Relaxed surfaces of Ca2WO5 (P21)

Miller indices refer to the conventional cell with roughly a = 7.5 Å, b = 5.3 Å, c = 11.1 Å, beta = 108.9°. A slab's termination, or an adsorbate's site, needn't be the most stable one. Unless it was free, the lattice is the bulk crystal's, which may come from another functional.

A (21-1) slab (32 Ca, 80 O and 16 W atoms), relaxed in r2SCAN+U with the first 54 atoms held:
128
Lattice="12.2468 0 0 -5.4827 11.0598 0 0 0 26.9214" pbc="T T F"
O -2.911 6.902 11.278
O 3.05 2.211 11.449
O 1.829 6.485 11.424
O 5.503 1.052 11.553
O 0.145 8.514 11.64
Ca 1.276 0.76 11.667
Ca 1.809 4.185 11.742
Ca 5.354 6.309 11.696
W 4.809 2.798 11.795
Ca -0.749 6.36 11.84
W -4.035 8.369 11.84
W 10.839 2.654 12.037
W 2.008 8.231 12.065
Ca 4.781 10.154 12.095
Ca -1.253 10.279 12.098
Ca 7.728 1.285 12.163
Ca 8.288 4.757 12.161
O 3.921 8.007 12.245
O 4.07 4.457 12.318
O 2.253 10.052 12.428
O 6.514 3.277 12.459
O 6.969 9.666 12.556
O 0.309 2.563 12.822
O 7.32 6.881 13.033
O 10.041 1.317 13.09
O -1.859 4.186 13.051
O -2.918 8.731 13.298
O 2.48 0.424 13.623
O 4.545 2.3 13.854
O 1.456 5.013 13.862
O 1.773 7.829 13.879
O -0.722 6.611 14.124
O -0.625 10.566 14.334
O 5.336 5.875 14.505
O 4.115 10.149 14.481
O 7.788 4.716 14.61
O 7.913 1.118 14.696
Ca 3.562 4.424 14.724
Ca 4.094 7.849 14.798
Ca -4.607 9.973 14.753
W 3.734 0.973 14.897
W 7.095 6.462 14.852
Ca 1.536 10.024 14.896
W 9.777 0.836 15.122
W 0.878 6.318 15.093
Ca 0.302 2.758 15.151
Ca 6.515 2.883 15.154
Ca -2.233 4.949 15.219
Ca -1.673 8.421 15.217
O 11.689 0.612 15.302
O 6.356 8.121 15.374
O 10.021 2.656 15.485
O 8.8 6.941 15.515
O 2.491 2.271 15.612
O 6.812 6.059 7.741
O 9.546 0.439 7.76
O 4.518 4.171 7.787
O 3.595 8.635 7.842
O -4.392 9.858 7.81
O -0.294 2.975 8.062
O 1.411 10.28 8.187
O 7.065 3.228 8.322
O 3.916 0.175 8.391
Ca 11.732 0.555 8.614
O 0.248 6.268 8.593
Ca 5.652 8.041 8.579
W 5.997 4.736 8.682
W 3.218 10.2 8.749
O -2.033 4.808 8.843
O -2.147 8.572 8.83
Ca 3.064 2.617 8.892
Ca 9.145 2.586 8.874
W -2.993 10.213 8.868
W -0.205 4.508 9.004
Ca 6.147 1.172 9.079
Ca 8.694 6.499 9.112
Ca 0.205 8.599 9.074
Ca 2.642 6.475 9.158
O 1.615 0.76 9.433
O 1.71 4.277 9.382
O 4.786 6.144 9.526
O 4.876 9.941 9.75
O 8.151 0.611 9.985
O 5.062 3.174 10.021
O 2.302 8.667 10.11
O 7.047 5.132 10.266
O 7.151 8.014 10.369
O 11.407 1.478 10.699
O -0.431 4.259 10.842
O -3.112 9.821 10.827
O 9.244 2.979 11.09
O 2.579 6.197 15.859
O 0.032 4.883 16.133
O -2.748 10.425 16.052
O 0.364 7.657 16.296
O 4.713 1.188 16.451
O 4.809 4.056 16.584
O 6.79 5.989 16.795
O 9.55 0.48 16.925
O 3.654 8.528 16.986
O 1.491 10.198 17.215
O 7.072 2.939 17.291
O -2.056 4.863 17.515
O -2.118 8.385 17.614
Ca 5.757 7.976 17.716
Ca 3.214 2.687 17.75
Ca 9.129 2.792 17.928
Ca 8.724 6.522 17.885
W -2.874 10.147 17.889
O 1.608 4.369 18.045
Ca 11.757 0.394 18.087
W 5.933 4.472 18.099
W -0.229 4.6 18.088
Ca 2.793 6.534 18.101
O 1.816 0.749 18.158
O -4.497 9.312 18.231
Ca 6.128 1.092 18.279
W 3.07 9.901 18.307
Ca 0.017 8.612 18.369
O -0.692 2.901 18.592
O 4.884 5.953 18.613
O 4.872 9.859 18.83
O -1.37 10.513 18.859
O 7.495 4.849 18.993
O 8.165 0.43 19.144
O 5.092 3.161 19.065
O -0.2 6.027 19.133
O 2.226 8.597 19.257

A (10-1) slab (16 Ca, 40 O and 8 W atoms), relaxed in r2SCAN+U:
64
Lattice="5.2908 0 0 0 11.1529 0 0 0 29.0154" pbc="T T F"
O 3.945 2.603 7.472
O 0.917 8.413 7.592
Ca 0.633 3.524 8.145
Ca 2.39 10.07 8.333
O 1.729 1.214 8.387
O 0.181 5.951 8.703
W 3.312 1.975 9.017
O 3.773 8.337 8.984
W 0.166 7.754 9.066
O 4.086 0.299 9.197
O 2.286 3.539 9.601
O 4.765 2.905 9.976
O 1.209 9.022 10.078
Ca 3.766 5.046 10.415
Ca 0.369 0.077 10.891
O 4.984 7.057 10.985
O 2.425 1.299 11.061
Ca 3.049 8.287 11.525
Ca 1.026 3.252 11.645
O 1.922 5.723 11.693
O 3.938 10.324 12.124
O 4.773 1.657 12.544
O 4.761 4.794 12.486
W 3.101 0.822 12.728
W 0.466 6.415 12.703
O 1.475 7.98 13.081
O 1.513 11.064 13.134
O 4.276 7.359 13.416
O 2.337 2.429 13.506
Ca 5.286 9.497 13.941
Ca 3.251 4.394 14.28
O 1.171 5.669 14.375
O 3.816 0.239 14.64
Ca 0.606 1.514 14.735
Ca 2.641 7.564 15.074
O 4.982 3.478 15.51
O 1.631 9.702 15.599
O 4.159 5.997 15.881
O 4.12 9.081 15.935
W 0.456 5.086 16.287
W 3.111 10.645 16.312
O 2.115 1.114 16.529
O 2.128 4.251 16.472
O 1.293 6.737 16.892
O 4.567 0.185 17.322
Ca 3.671 2.655 17.37
Ca 0.404 8.774 17.49
O 5.07 4.609 17.954
O 2.338 10.004 18.031
Ca 3.014 5.831 18.124
Ca 1.121 0.861 18.601
O 3.854 8.038 18.937
O 2.12 3.002 19.04
O 4.931 2.369 19.414
O 1.441 5.609 19.818
W 2.811 9.307 19.949
W 0.666 3.933 19.998
O 1.127 8.724 20.031
O 2.826 11.11 20.313
O 4.374 4.694 20.629
Ca 5.035 6.99 20.682
Ca 3.278 2.383 20.871
O 3.563 8.648 21.423
O 1.299 3.305 21.544

A (100) slab (16 Ca, 40 O and 8 W atoms), relaxed in r2SCAN+U with the first 28 atoms held:
64
Lattice="5.2908 0 0 0 11.0449 0 0 0 29.2314" pbc="T T F"
Ca 4.893 0.338 11.765
O 1.565 4.085 12.04
O 1.1 9.593 12.033
W 5.259 8.232 12.694
O 4.066 4.009 12.769
O 3.893 9.528 12.804
O 1.248 1.517 12.862
O 1.42 7.036 12.897
W 2.614 2.813 12.972
O 3.745 1.452 13.633
O 4.21 6.96 13.627
Ca 0.394 5.199 13.946
Ca 2.247 10.707 13.901
O 1.951 3.381 14.637
O 0.699 8.874 14.595
Ca 2.705 7.651 15.219
Ca 5.224 2.167 15.297
O 4.253 4.505 15.618
O 3.665 10.05 15.618
O 0.807 0.159 15.963
O 1.822 5.678 15.998
W 0.032 9.455 16.245
W 2.677 4.021 16.506
O 3.452 2.272 16.788
O 4.467 7.799 16.753
O 1.02 3.426 17.132
O 1.608 8.971 17.132
Ca 2.578 0.264 17.454
O 0.64 6.306 7.549
O 3.267 1.168 7.887
Ca 2.597 5.422 8.353
Ca 4.65 10.319 8.372
O 3.747 7.864 8.505
W 0.058 7.074 9.047
O 0.818 8.793 9
O 1.97 3.247 9.125
W 2.485 1.479 9.456
O 0.783 0.871 9.636
O 4.381 5.444 9.693
O 1.611 6.513 10.047
O 3.334 10.841 10.057
Ca 0.028 3.607 10.522
Ca 2.539 8.762 10.468
O 3.431 2.16 10.993
O 4.602 7.651 11.068
Ca 3.042 5.874 11.751
Ca 0.069 5.794 17.563
O 3.377 4.56 18.122
O 4.554 10.211 18.149
Ca 3.029 8.189 18.814
Ca 5.052 2.787 18.914
O 1.267 0.86 19.243
O 1.608 6.458 19.154
O 4.149 6.388 19.753
W 5.283 10.485 19.826
O 1.382 3.87 19.965
W 2.708 5.206 20.193
O 1.472 9.472 20.207
O 4.378 0.844 20.607
O 4.291 9.172 20.611
O 3.814 3.777 20.689
Ca 2.417 2.06 20.83
Ca 0.475 7.367 20.905
O 2.163 5.947 21.717

A (11-1) slab (24 Ca, 60 O and 12 W atoms), relaxed in r2SCAN+U with the first 39 atoms held:
96
Lattice="9.1703 0 0 3.1895 10.6871 0 0 0 28.6011" pbc="T T F"
O 11.202 10.393 11.811
O 8.76 5.337 12.041
Ca 2.126 5.555 12.038
O 6.831 9.689 12.017
O 4.48 2.039 12.068
Ca 2.152 2.208 12.201
Ca 8.329 7.573 12.353
O 11.028 7.811 12.642
O 6.5 3.714 12.665
O 6.089 7.344 12.991
W 8.314 3.799 13.121
W 5.548 9.177 13.277
O 1.666 0.293 13.357
O 1.176 3.915 13.655
O 9.012 10.482 13.707
Ca 8.634 0.047 14.038
Ca 5.501 5.412 14.089
Ca 5.557 2.059 14.279
O 8.113 2.263 14.278
O 3.219 5.594 14.286
O 4.082 8.636 14.307
O 3.447 2.912 14.632
O 7.962 4.882 14.607
O 8.875 7.909 14.56
O 6.592 9.491 14.799
Ca 11.318 7.545 14.938
W 2.231 4.246 15.176
W 8.652 9.618 15.344
Ca 2.559 0.992 15.656
O 10.472 9.722 15.807
O 4.96 0.617 16.035
O 5.891 3.627 15.959
O 10.403 5.642 15.972
O 3.778 10.6 16.241
O 1.427 2.95 16.292
O 5.708 6.248 16.265
Ca 8.244 6.466 16.262
Ca 8.27 3.119 16.426
Ca 5.277 8.484 16.578
O 8.808 8.642 7.38
O 2.335 4.062 7.533
O 2.781 1.371 7.887
Ca 4.955 1.366 8.293
O 9.291 2.649 8.47
Ca 1.974 5.953 8.587
W 1.915 2.768 8.729
W 8.391 8.3 9.023
O 9.019 6.528 9.071
O 6.641 7.881 9.417
O 7.916 10.187 9.381
O 4.027 3.065 9.513
O 2.86 9.579 9.471
Ca 5.652 10.044 9.82
Ca 8.501 4.431 9.937
Ca 8.607 1.132 10.105
O 1.69 4.186 10.09
O 6.26 4.707 10.146
O 1.733 1.405 10.228
O 6.378 1.983 10.15
O 2.91 6.981 10.313
O 9.6 8.601 10.524
Ca 5.188 6.646 10.799
W 5.184 3.363 10.878
W 11.671 8.736 11.068
Ca 5.627 0.098 11.46
O 4.333 8.843 11.576
O 8.914 2.733 11.721
O 4.232 4.734 11.756
O 3.442 4.568 16.843
O 7.991 8.693 16.841
O 2.987 8.255 17.283
W 5.233 4.692 17.368
W 11.754 10.104 17.616
O 7.952 1.339 17.784
O 2.977 0.722 17.942
O 7.343 4.789 17.903
Ca 2.293 6.214 18.052
Ca 5.552 0.986 18.182
Ca 2.688 2.868 18.48
O 5.056 3.219 18.479
O 9.323 6.573 18.485
O 10.154 9.767 18.502
O 4.643 5.885 18.745
O 6.011 8.812 18.724
O 3.679 10.344 19.027
O 10.034 4.209 19.11
Ca 8.372 8.513 19.072
W 8.373 5.116 19.395
W 5.89 10.514 19.7
Ca 9.026 1.856 19.818
O 7.667 10.591 20.022
O 2.016 1.494 20.225
Ca 5.453 7.367 20.261
O 7.888 3.732 20.436
O 7.58 6.471 20.35
O 5.315 9.481 21.08
